Relaxed structures: WSeS on PtSeTe

In the stack, the two sheets are strained by up to about 3% to share a cell.

The stack (Pt3S4Se7Te3W4), relaxed in r2SCAN+rVV10:
21
Lattice="6.5574 0 0 3.2787 5.6789 0 0 0 23.5425" pbc="T T F"
Se 5.467 1.893 6.976
Se 8.742 3.788 6.976
Se 5.463 5.677 6.976
Pt -0.001 0 8.312
Pt 3.279 1.893 8.304
Pt 6.557 3.786 8.31
Te 1.101 1.892 9.75
Te 4.366 0.005 9.754
Te 4.368 3.781 9.756
S 3.587 2.061 13.32
S 6.86 2.065 13.333
S 5.231 4.906 13.324
S 8.509 4.899 13.327
W 0.311 0.17 14.842
W 3.591 0.17 14.841
W 1.949 3.008 14.842
W 5.226 3.011 14.842
Se 3.59 2.063 16.528
Se 6.868 2.063 16.53
Se 5.23 4.903 16.528
Se 8.508 4.902 16.529
